Relaxed structures from a DFT study of these cases:
- tricarbonyl(2,3-dimethylbutadiene)ruthenium adsorbed on a full inhibitor layer of pyridine (bound by pyridine → C5H4N* + ½ H2; 4.5 per nm²) on bare TiN(100)
- the reaction Ru(dmbd)(CO)3 → Ru(CO)3* + dmbd* (Ru(dmbd)(CO)3 = tricarbonyl(2,3-dimethylbutadiene)ruthenium) at a full inhibitor layer of pyridine (bound by pyridine → C5H4N* + ½ H2; 4.5 per nm²) on bare TiN(100)
- the reaction [C5H4N]* + Ru(dmbd)(CO)3 → [C5H4N]Ru(dmbd)(CO)2* + CO (Ru(dmbd)(CO)3 = tricarbonyl(2,3-dimethylbutadiene)ruthenium) at a full inhibitor layer of pyridine (bound by pyridine → C5H4N* + ½ H2; 4.5 per nm²) on bare TiN(100)
- tricarbonyl(2,3-dimethylbutadiene)ruthenium adsorbed on a full inhibitor layer of pyridine (bound by pyridine → C5H4N* + ½ H2; 4.5 per nm²), less one molecule per cell, on bare TiN(100)
- the reaction Ru(dmbd)(CO)3 → Ru(dmbd)(CO)2* + CO* (Ru(dmbd)(CO)3 = tricarbonyl(2,3-dimethylbutadiene)ruthenium) at a full inhibitor layer of pyridine (bound by pyridine → C5H4N* + ½ H2; 4.5 per nm²), less one molecule per cell, on bare TiN(100)
- the reaction [C5H4N]* + Ru(dmbd)(CO)3 → [C5H4N]Ru(dmbd)(CO)2* + CO (Ru(dmbd)(CO)3 = tricarbonyl(2,3-dimethylbutadiene)ruthenium) at a full inhibitor layer of pyridine (bound by pyridine → C5H4N* + ½ H2; 4.5 per nm²), less one molecule per cell, on bare TiN(100)

They can include metastable forms and reference structures, such as a clean host or a free molecule. Learned potentials proposed many of the starting structures, and made any amorphous part.

A slab (C44H38N87O3RuTi80), relaxed in r2SCAN+rVV10 with the first 80 atoms held:
253
Lattice="13.3585 0 0 0 13.3585 0 0 0 30" pbc="T T F"
N 0 0 6
N 6.679 0 6
Ti 4.676 0.668 6
Ti 11.355 0.668 6
N 2.672 1.336 6
N 9.351 1.336 6
Ti 0.668 2.004 6
Ti 7.347 2.004 6
N 5.343 2.672 6
N 12.023 2.672 6
Ti 3.34 3.34 6
Ti 10.019 3.34 6
N 1.336 4.008 6
N 8.015 4.008 6
Ti 6.011 4.676 6
Ti 12.691 4.676 6
N 4.008 5.343 6
N 10.687 5.343 6
Ti 2.004 6.011 6
Ti 8.683 6.011 6
N 0 6.679 6
N 6.679 6.679 6
Ti 4.676 7.347 6
Ti 11.355 7.347 6
N 2.672 8.015 6
N 9.351 8.015 6
Ti 0.668 8.683 6
Ti 7.347 8.683 6
N 5.343 9.351 6
N 12.023 9.351 6
Ti 3.34 10.019 6
Ti 10.019 10.019 6
N 1.336 10.687 6
N 8.015 10.687 6
Ti 6.011 11.355 6
Ti 12.691 11.355 6
N 4.008 12.023 6
N 10.687 12.023 6
Ti 2.004 12.691 6
Ti 8.683 12.691 6
Ti 0 0 8.112
Ti 6.679 0 8.112
N 4.676 0.668 8.112
N 11.355 0.668 8.112
Ti 2.672 1.336 8.112
Ti 9.351 1.336 8.112
N 0.668 2.004 8.112
N 7.347 2.004 8.112
Ti 5.343 2.672 8.112
Ti 12.023 2.672 8.112
N 3.34 3.34 8.112
N 10.019 3.34 8.112
Ti 1.336 4.008 8.112
Ti 8.015 4.008 8.112
N 6.011 4.676 8.112
N 12.691 4.676 8.112
Ti 4.008 5.343 8.112
Ti 10.687 5.343 8.112
N 2.004 6.011 8.112
N 8.683 6.011 8.112
Ti 0 6.679 8.112
Ti 6.679 6.679 8.112
N 4.676 7.347 8.112
N 11.355 7.347 8.112
Ti 2.672 8.015 8.112
Ti 9.351 8.015 8.112
N 0.668 8.683 8.112
N 7.347 8.683 8.112
Ti 5.343 9.351 8.112
Ti 12.023 9.351 8.112
N 3.34 10.019 8.112
N 10.019 10.019 8.112
Ti 1.336 10.687 8.112
Ti 8.015 10.687 8.112
N 6.011 11.355 8.112
N 12.691 11.355 8.112
Ti 4.008 12.023 8.112
Ti 10.687 12.023 8.112
N 2.004 12.691 8.112
N 8.683 12.691 8.112
Ti 4.687 0.654 10.24
Ti 11.394 0.69 10.217
Ti 7.325 2.008 10.227
Ti 10.021 3.351 10.236
N 8.022 4.014 10.245
Ti 6.029 4.667 10.228
Ti 12.719 4.665 10.236
Ti 1.98 6.013 10.237
Ti 8.657 6.037 10.225
N 6.671 6.677 10.245
N 13.355 6.675 10.241
Ti 4.674 7.34 10.238
Ti 11.358 7.342 10.234
N 2.677 8.009 10.248
N 9.354 8.021 10.245
Ti 0.681 8.648 10.209
Ti 7.354 8.682 10.244
N 12.019 9.356 10.237
Ti 3.343 10.017 10.239
Ti 9.982 10.024 10.22
N 1.339 10.686 10.228
Ti 6.034 11.37 10.247
Ti 12.695 11.391 10.21
N 10.679 12.034 10.245
Ti 2.003 12.73 10.22
Ti 8.66 12.681 10.245
N -0.001 0.003 10.268
N 6.681 0.003 10.257
N 2.678 1.334 10.254
N 9.354 1.338 10.25
Ti 0.655 1.973 10.265
N 5.334 2.668 10.251
N 12.029 2.684 10.255
Ti 3.324 3.306 10.256
N 1.338 3.99 10.266
N 4.001 5.33 10.256
N 10.688 5.347 10.251
N 5.345 9.353 10.259
N 8.01 10.686 10.262
N 4.012 12.016 10.252
N 4.683 0.659 12.243
Ti 9.352 1.356 12.231
Ti 4.004 5.335 12.242
Ti 10.692 5.357 12.239
Ti 12.018 9.347 12.212
Ti 1.339 10.698 12.208
N 1.991 12.66 12.225
N 11.317 0.708 12.278
N 0.68 1.938 12.329
N 7.387 2.041 12.273
N 5.979 4.647 12.286
N 12.68 4.719 12.285
N 2.016 5.976 12.312
N 8.717 6.04 12.278
N 0.652 8.723 12.255
N 7.313 8.655 12.299
Ti 5.331 9.341 12.253
N 10.054 10.043 12.282
N 12.683 11.32 12.258
Ti 10.698 12.038 12.251
Ti 6.7 0.018 12.44
Ti 2.665 1.29 12.439
Ti 5.334 2.661 12.368
Ti 12.021 2.68 12.428
N 3.334 3.328 12.441
N 10.024 3.355 12.416
Ti 1.34 4 12.383
Ti 8.022 4.031 12.354
Ti 0.003 6.702 12.412
Ti 6.665 6.665 12.415
N 4.668 7.336 12.415
N 11.356 7.357 12.41
Ti 2.661 8.009 12.36
Ti 9.359 8.037 12.358
N 3.331 10.019 12.41
Ti 8.012 10.677 12.445
N 6.016 11.348 12.432
Ti 4.026 12.007 12.36
N 8.694 12.707 12.417
Ti 13.334 13.314 12.662
N 5.714 2.037 14.431
N 0.645 3.709 14.446
N 7.756 4.736 14.427
N 1.959 7.74 14.439
N 9.093 8.695 14.437
N 3.645 12.598 14.408
C 12.4 12.873 14.448
C 2.981 0.435 14.476
C 6.455 0.882 14.471
C 12.759 3.124 14.477
C 7.025 5.9 14.457
C 0.709 7.167 14.461
C 8.341 9.846 14.493
N 0.246 12.313 14.583
H 10.298 12.804 15.008
C 11.277 12.334 15.09
H 4.509 10.976 15.348
C 0.429 11.201 15.31
H 8.805 3.272 15.43
H 4.797 3.599 15.418
H 2.244 4.547 15.445
H 10.063 7.149 15.399
H 1.44 10.81 15.395
C 5.397 2.701 15.546
C 8.226 4.183 15.549
C 9.473 8.051 15.545
H 3.571 8.532 15.455
C 3.958 11.9 15.509
C 1.267 4.085 15.568
C 2.581 8.097 15.569
C 6.964 0.496 15.716
C 2.602 0.88 15.748
C 12.164 2.954 15.733
C 6.696 6.422 15.711
C 0.105 6.989 15.711
H 2.052 1.808 15.838
H 11.18 2.496 15.787
H 12.485 6.52 15.756
H 6.104 7.331 15.761
C 7.887 10.241 15.759
H 7.219 11.092 15.831
C 11.433 11.14 15.785
H 7.618 12.992 15.767
C 12.702 10.566 15.897
H 10.575 10.648 16.227
H 12.847 9.631 16.423
C 5.818 2.297 16.8
C 0.708 3.919 16.823
C 7.973 4.713 16.805
C 2.009 7.932 16.821
C 9.111 8.47 16.815
C 3.613 12.322 16.778
C 2.909 0.16 16.892
C 6.648 1.186 16.881
C 12.802 3.35 16.904
C 7.164 5.839 16.884
C 0.74 7.365 16.889
C 8.267 9.57 16.918
H 11.918 0.546 17.37
H 3.89 11.733 17.644
H 10.09 13.142 17.599
H 5.534 2.865 17.676
H 1.248 4.247 17.703
H 8.375 4.232 17.686
H 9.435 7.909 17.682
H 2.548 8.237 17.709
H 7.044 0.864 17.839
H 6.919 6.27 17.85
H 0.258 7.21 17.85
H 2.619 0.534 17.87
H 12.323 3.212 17.867
H 7.91 9.9 17.889
C 12.515 0.294 18.237
H 0.125 0.781 18.25
H 0.715 11.01 18.376
C 10.05 12.602 18.538
H 11.02 9.662 18.722
H 9.06 12.238 18.793
C 12.456 12.329 18.786
C 11.154 11.771 18.94
C 0.346 11.617 19.211
O 9.926 3.036 19.429
C 10.924 10.408 19.519
H 1.128 12.336 19.455
C 10.424 2.036 19.691
H 9.915 10.326 19.922
Ru 11.229 0.34 20.033
H 0.197 10.962 20.068
H 11.633 10.152 20.305
C 12.671 0.876 21.169
C 10.135 13.121 21.49
O 0.209 1.186 21.812
O 9.453 12.748 22.333

A slab (C44H38N87O3RuTi80), relaxed in r2SCAN+rVV10 with the first 80 atoms held:
253
Lattice="13.3585 0 0 0 13.3585 0 0 0 30" pbc="T T F"
N 0 0 6
N 6.679 0 6
Ti 4.676 0.668 6
Ti 11.355 0.668 6
N 2.672 1.336 6
N 9.351 1.336 6
Ti 0.668 2.004 6
Ti 7.347 2.004 6
N 5.343 2.672 6
N 12.023 2.672 6
Ti 3.34 3.34 6
Ti 10.019 3.34 6
N 1.336 4.008 6
N 8.015 4.008 6
Ti 6.011 4.676 6
Ti 12.691 4.676 6
N 4.008 5.343 6
N 10.687 5.343 6
Ti 2.004 6.011 6
Ti 8.683 6.011 6
N 0 6.679 6
N 6.679 6.679 6
Ti 4.676 7.347 6
Ti 11.355 7.347 6
N 2.672 8.015 6
N 9.351 8.015 6
Ti 0.668 8.683 6
Ti 7.347 8.683 6
N 5.343 9.351 6
N 12.023 9.351 6
Ti 3.34 10.019 6
Ti 10.019 10.019 6
N 1.336 10.687 6
N 8.015 10.687 6
Ti 6.011 11.355 6
Ti 12.691 11.355 6
N 4.008 12.023 6
N 10.687 12.023 6
Ti 2.004 12.691 6
Ti 8.683 12.691 6
Ti 0 0 8.112
Ti 6.679 0 8.112
N 4.676 0.668 8.112
N 11.355 0.668 8.112
Ti 2.672 1.336 8.112
Ti 9.351 1.336 8.112
N 0.668 2.004 8.112
N 7.347 2.004 8.112
Ti 5.343 2.672 8.112
Ti 12.023 2.672 8.112
N 3.34 3.34 8.112
N 10.019 3.34 8.112
Ti 1.336 4.008 8.112
Ti 8.015 4.008 8.112
N 6.011 4.676 8.112
N 12.691 4.676 8.112
Ti 4.008 5.343 8.112
Ti 10.687 5.343 8.112
N 2.004 6.011 8.112
N 8.683 6.011 8.112
Ti 0 6.679 8.112
Ti 6.679 6.679 8.112
N 4.676 7.347 8.112
N 11.355 7.347 8.112
Ti 2.672 8.015 8.112
Ti 9.351 8.015 8.112
N 0.668 8.683 8.112
N 7.347 8.683 8.112
Ti 5.343 9.351 8.112
Ti 12.023 9.351 8.112
N 3.34 10.019 8.112
N 10.019 10.019 8.112
Ti 1.336 10.687 8.112
Ti 8.015 10.687 8.112
N 6.011 11.355 8.112
N 12.691 11.355 8.112
Ti 4.008 12.023 8.112
Ti 10.687 12.023 8.112
N 2.004 12.691 8.112
N 8.683 12.691 8.112
Ti 4.679 0.657 10.237
Ti 11.37 0.673 10.231
Ti 7.33 2.001 10.231
N 5.337 2.667 10.247
Ti 10.025 3.35 10.236
N 8.023 4.011 10.244
Ti 6.031 4.667 10.224
Ti 12.716 4.671 10.23
N 10.687 5.35 10.25
Ti 1.977 6.009 10.231
Ti 8.658 6.035 10.225
N 6.672 6.675 10.242
N 13.355 6.68 10.241
Ti 4.677 7.339 10.234
Ti 11.358 7.348 10.235
N 2.677 8.007 10.245
N 9.356 8.025 10.249
Ti 0.685 8.659 10.216
Ti 7.358 8.678 10.238
N 12.018 9.355 10.244
Ti 3.329 10.018 10.24
Ti 9.989 10.044 10.221
N 1.332 10.689 10.229
Ti 6.028 11.375 10.247
Ti 12.68 11.37 10.228
N 4.008 12.017 10.247
N 10.683 12.034 10.242
Ti 2.002 12.715 10.244
Ti 8.678 12.675 10.242
N 6.683 0.002 10.259
N 13.356 -0.001 10.26
N 2.671 1.328 10.262
N 9.351 1.337 10.252
Ti 0.66 1.991 10.258
N 12.028 2.68 10.252
Ti 3.328 3.302 10.253
N 1.339 3.994 10.257
N 4.002 5.329 10.253
N 5.343 9.354 10.256
N 8.006 10.685 10.258
N 4.685 0.661 12.235
Ti 9.362 1.347 12.241
Ti 4.001 5.331 12.236
Ti 10.692 5.363 12.237
Ti 5.33 9.339 12.246
Ti 12.017 9.352 12.226
N 11.344 0.716 12.287
N 0.681 1.962 12.327
N 7.39 2.038 12.273
Ti 8.031 4.026 12.349
N 5.982 4.644 12.279
N 12.684 4.726 12.272
N 2.019 5.971 12.292
N 8.717 6.042 12.278
N 7.306 8.648 12.282
N 0.653 8.712 12.256
N 10.045 10.041 12.291
Ti 1.342 10.678 12.257
N 12.688 11.328 12.289
N 1.964 12.664 12.29
Ti 6.693 0.024 12.447
Ti 5.34 2.669 12.359
Ti 12.018 2.705 12.422
N 3.338 3.328 12.443
N 10.026 3.358 12.418
Ti 1.341 3.98 12.377
Ti 0.009 6.703 12.416
Ti 6.662 6.66 12.409
N 4.67 7.329 12.412
N 11.357 7.358 12.414
Ti 2.674 7.998 12.353
Ti 9.356 8.035 12.361
N 3.343 10.008 12.394
Ti 7.997 10.681 12.432
N 6.013 11.348 12.426
Ti 4.014 12.003 12.351
Ti 10.676 12.013 12.404
N 8.681 12.703 12.413
Ti 13.32 13.34 12.385
Ti 2.678 1.292 12.46
N 5.734 2.088 14.417
N 7.765 4.734 14.419
N 2.027 7.668 14.422
N 9.033 8.697 14.435
C 11.268 12.495 14.447
N 3.71 12.588 14.393
C 3.11 0.457 14.497
C 6.43 0.906 14.482
C 12.715 3.214 14.463
N 0.636 3.718 14.451
C 7.013 5.885 14.452
C 0.751 7.159 14.457
C 8.258 9.832 14.458
O 1.242 10.669 14.517
N 12.551 13.03 14.512
H 4.556 10.925 15.273
H 8.834 3.281 15.416
H 4.888 3.716 15.36
H 3.695 8.361 15.42
C 5.445 2.795 15.513
C 8.246 4.187 15.538
H 2.258 4.474 15.478
H 9.997 7.184 15.45
C 2.683 7.983 15.545
C 4.076 11.881 15.469
H 9.46 12.17 15.513
H 0.657 0.559 15.637
C 1.248 4.083 15.581
C 9.363 8.06 15.56
C 10.468 12.561 15.572
C 13.012 0.151 15.652
C 6.892 0.516 15.744
H 11.037 2.798 15.725
C 12.053 3.176 15.693
C 6.659 6.383 15.708
C 0.14 7.048 15.709
C 7.701 10.2 15.687
C 1.299 10.72 15.651
H 7.011 11.036 15.718
C 2.912 0.946 15.794
H 12.484 6.664 15.763
H 6.042 7.275 15.762
H 7.484 12.971 15.827
H 2.466 1.927 15.92
O 11.849 9.638 16.247
C 12.242 0.246 16.831
C 5.843 2.403 16.778
C 0.638 4.004 16.823
C 7.982 4.708 16.795
C 2.108 7.87 16.801
C 8.905 8.458 16.805
C 3.857 12.325 16.758
C 10.913 13.155 16.773
C 3.262 0.212 16.919
C 6.603 1.247 16.89
C 12.679 3.568 16.872
C 7.138 5.807 16.88
C 0.799 7.409 16.877
C 8.015 9.521 16.859
C 11.925 10.396 17.111
H 10.192 0.075 17.529
H 12.605 0.891 17.617
H 5.583 3.007 17.638
H 4.137 11.712 17.604
H 8.392 4.23 17.676
H 1.173 4.319 17.709
H 9.202 7.906 17.687
H 2.663 8.165 17.682
H 12.15 3.526 17.82
H 6.876 6.226 17.846
H 0.301 7.333 17.838
H 7.566 9.816 17.801
H 3.077 0.604 17.914
H 6.958 0.915 17.861
Ru 12.159 11.707 18.435
C 0.668 11.557 18.535
O 1.754 11.356 18.864
H 8.611 11.128 19.347
H 8.883 13.18 19.287
H 10.024 1.164 19.485
H 9.421 9.567 19.481
C 9.694 0.212 19.902
H 11.792 9.372 19.926
C 9.33 10.555 19.93
H 12.306 0.835 20.013
C 10.672 11.214 20.011
C 10.846 12.62 20.046
C 11.891 10.438 20.105
C 12.181 13.125 20.156
H 9.281 0.424 20.893
H 8.916 10.425 20.936
H 12.61 10.671 20.886
H 12.87 12.698 20.875

A slab (C44H38N87O3RuTi80), relaxed in r2SCAN+rVV10 with the first 80 atoms held:
253
Lattice="13.3585 0 0 0 13.3585 0 0 0 30" pbc="T T F"
N 0 0 6
N 6.679 0 6
Ti 4.676 0.668 6
Ti 11.355 0.668 6
N 2.672 1.336 6
N 9.351 1.336 6
Ti 0.668 2.004 6
Ti 7.347 2.004 6
N 5.343 2.672 6
N 12.023 2.672 6
Ti 3.34 3.34 6
Ti 10.019 3.34 6
N 1.336 4.008 6
N 8.015 4.008 6
Ti 6.011 4.676 6
Ti 12.691 4.676 6
N 4.008 5.343 6
N 10.687 5.343 6
Ti 2.004 6.011 6
Ti 8.683 6.011 6
N 0 6.679 6
N 6.679 6.679 6
Ti 4.676 7.347 6
Ti 11.355 7.347 6
N 2.672 8.015 6
N 9.351 8.015 6
Ti 0.668 8.683 6
Ti 7.347 8.683 6
N 5.343 9.351 6
N 12.023 9.351 6
Ti 3.34 10.019 6
Ti 10.019 10.019 6
N 1.336 10.687 6
N 8.015 10.687 6
Ti 6.011 11.355 6
Ti 12.691 11.355 6
N 4.008 12.023 6
N 10.687 12.023 6
Ti 2.004 12.691 6
Ti 8.683 12.691 6
Ti 0 0 8.112
Ti 6.679 0 8.112
N 4.676 0.668 8.112
N 11.355 0.668 8.112
Ti 2.672 1.336 8.112
Ti 9.351 1.336 8.112
N 0.668 2.004 8.112
N 7.347 2.004 8.112
Ti 5.343 2.672 8.112
Ti 12.023 2.672 8.112
N 3.34 3.34 8.112
N 10.019 3.34 8.112
Ti 1.336 4.008 8.112
Ti 8.015 4.008 8.112
N 6.011 4.676 8.112
N 12.691 4.676 8.112
Ti 4.008 5.343 8.112
Ti 10.687 5.343 8.112
N 2.004 6.011 8.112
N 8.683 6.011 8.112
Ti 0 6.679 8.112
Ti 6.679 6.679 8.112
N 4.676 7.347 8.112
N 11.355 7.347 8.112
Ti 2.672 8.015 8.112
Ti 9.351 8.015 8.112
N 0.668 8.683 8.112
N 7.347 8.683 8.112
Ti 5.343 9.351 8.112
Ti 12.023 9.351 8.112
N 3.34 10.019 8.112
N 10.019 10.019 8.112
Ti 1.336 10.687 8.112
Ti 8.015 10.687 8.112
N 6.011 11.355 8.112
N 12.691 11.355 8.112
Ti 4.008 12.023 8.112
Ti 10.687 12.023 8.112
N 2.004 12.691 8.112
N 8.683 12.691 8.112
Ti 4.676 0.657 10.236
Ti 11.371 0.671 10.229
Ti 7.331 2.001 10.23
N 5.337 2.667 10.246
Ti 10.026 3.35 10.237
N 8.023 4.012 10.244
Ti 6.031 4.667 10.224
Ti 12.715 4.669 10.23
N 10.688 5.35 10.249
Ti 1.974 6.01 10.229
Ti 8.657 6.036 10.225
N 6.671 6.676 10.242
N 13.355 6.682 10.239
Ti 4.677 7.34 10.234
Ti 11.359 7.348 10.234
Ti 0.689 8.674 10.228
Ti 7.361 8.678 10.236
N 12.018 9.355 10.249
Ti 9.989 10.045 10.221
N 1.333 10.689 10.206
Ti 6.027 11.374 10.246
Ti 12.696 11.365 10.238
N 10.685 12.033 10.24
Ti 8.675 12.676 10.24
N 6.682 0.002 10.259
N 2.672 1.327 10.259
N 9.352 1.337 10.252
Ti 0.663 1.99 10.258
N 12.028 2.678 10.252
Ti 3.328 3.305 10.25
N 1.339 3.994 10.257
N 4.001 5.33 10.252
N 2.676 8.009 10.251
N 9.357 8.025 10.25
N 5.34 9.354 10.257
Ti 3.313 10.024 10.253
N 8.006 10.685 10.257
N 4.006 12.017 10.253
Ti 1.997 12.7 10.257
N 13.356 13.357 10.264
N 4.685 0.662 12.236
Ti 9.36 1.348 12.24
Ti 4.001 5.332 12.235
Ti 10.693 5.362 12.236
Ti 5.329 9.339 12.247
Ti 12.012 9.351 12.232
N 11.345 0.716 12.286
N 0.682 1.963 12.326
N 7.39 2.039 12.272
Ti 8.032 4.027 12.349
N 5.982 4.644 12.279
N 12.683 4.724 12.271
N 2.018 5.971 12.294
N 8.717 6.042 12.278
N 7.306 8.648 12.279
N 0.65 8.696 12.258
N 10.043 10.041 12.292
Ti 1.337 10.677 12.307
N 12.672 11.336 12.286
N 1.973 12.679 12.291
Ti 6.693 0.025 12.446
Ti 5.34 2.67 12.359
Ti 12.018 2.701 12.422
N 3.338 3.329 12.441
N 10.026 3.358 12.419
Ti 1.341 3.982 12.377
Ti 0.009 6.707 12.42
Ti 6.662 6.66 12.409
N 4.67 7.329 12.413
N 11.356 7.357 12.415
Ti 2.672 7.995 12.364
Ti 9.354 8.034 12.363
N 3.358 10.003 12.394
Ti 7.998 10.683 12.431
N 6.013 11.349 12.426
Ti 4.016 12.007 12.361
Ti 10.68 12.014 12.405
N 8.679 12.703 12.411
Ti 13.321 13.34 12.396
Ti 2.677 1.291 12.463
N 5.736 2.09 14.418
N 0.637 3.72 14.448
N 7.766 4.733 14.419
N 2.02 7.663 14.435
N 9.018 8.696 14.44
C 11.268 12.497 14.446
N 3.709 12.6 14.406
C 3.107 0.469 14.502
C 6.436 0.91 14.481
C 12.72 3.207 14.462
C 7.01 5.882 14.452
C 0.742 7.158 14.464
C 8.249 9.834 14.456
C 1.255 10.697 14.457
N 12.551 13.028 14.516
H 4.564 10.947 15.294
H 8.842 3.286 15.417
H 4.884 3.712 15.364
H 3.688 8.347 15.439
C 5.447 2.795 15.515
C 8.249 4.188 15.539
H 2.252 4.494 15.472
H 9.964 7.178 15.465
C 4.085 11.904 15.485
H 9.467 12.145 15.516
C 1.247 4.094 15.576
C 2.675 7.97 15.561
C 9.335 8.058 15.568
O 1.233 10.717 15.593
C 10.473 12.543 15.576
C 13.017 0.135 15.661
H 0.665 0.532 15.65
C 6.907 0.523 15.741
H 11.048 2.774 15.728
C 12.061 3.162 15.694
C 6.651 6.377 15.707
C 0.124 7.056 15.712
C 7.687 10.208 15.681
H 7.002 11.049 15.705
C 2.903 0.963 15.796
H 12.464 6.682 15.762
H 6.03 7.267 15.761
H 7.503 12.982 15.821
H 2.449 1.94 15.917
O 11.783 9.601 16.219
C 12.251 0.211 16.843
C 5.85 2.404 16.779
C 0.638 4.014 16.819
C 7.981 4.708 16.795
C 2.096 7.859 16.813
C 8.872 8.462 16.809
C 3.872 12.358 16.771
C 10.923 13.116 16.781
C 3.262 0.238 16.924
C 6.617 1.253 16.887
C 12.684 3.563 16.871
C 7.131 5.802 16.88
C 0.781 7.415 16.882
C 7.991 9.532 16.858
C 11.916 10.363 17.071
H 12.616 0.843 17.639
H 5.587 3.005 17.64
H 4.164 11.755 17.619
H 10.209 13.356 17.557
H 8.391 4.231 17.676
H 1.171 4.339 17.703
H 9.161 7.911 17.695
H 2.649 8.15 17.697
H 12.155 3.522 17.819
H 6.866 6.22 17.846
H 0.276 7.348 17.841
H 7.542 9.835 17.797
H 3.076 0.637 17.917
H 6.976 0.921 17.857
C 0.738 11.337 18.422
Ru 12.249 11.644 18.399
O 1.82 11.029 18.674
H 8.715 11.418 19.196
H 9.141 0.096 19.45
H 10.467 1.273 19.443
H 9.317 9.784 19.463
H 11.633 9.332 19.846
C 9.325 10.801 19.855
C 10.058 0.398 19.954
H 12.717 0.695 20.048
C 11.856 10.375 20.049
C 10.736 11.29 19.979
C 11.081 12.664 20.054
C 12.466 13.002 20.158
H 12.599 10.504 20.832
H 8.84 10.781 20.838
H 13.107 12.469 20.85
H 9.785 0.719 20.964
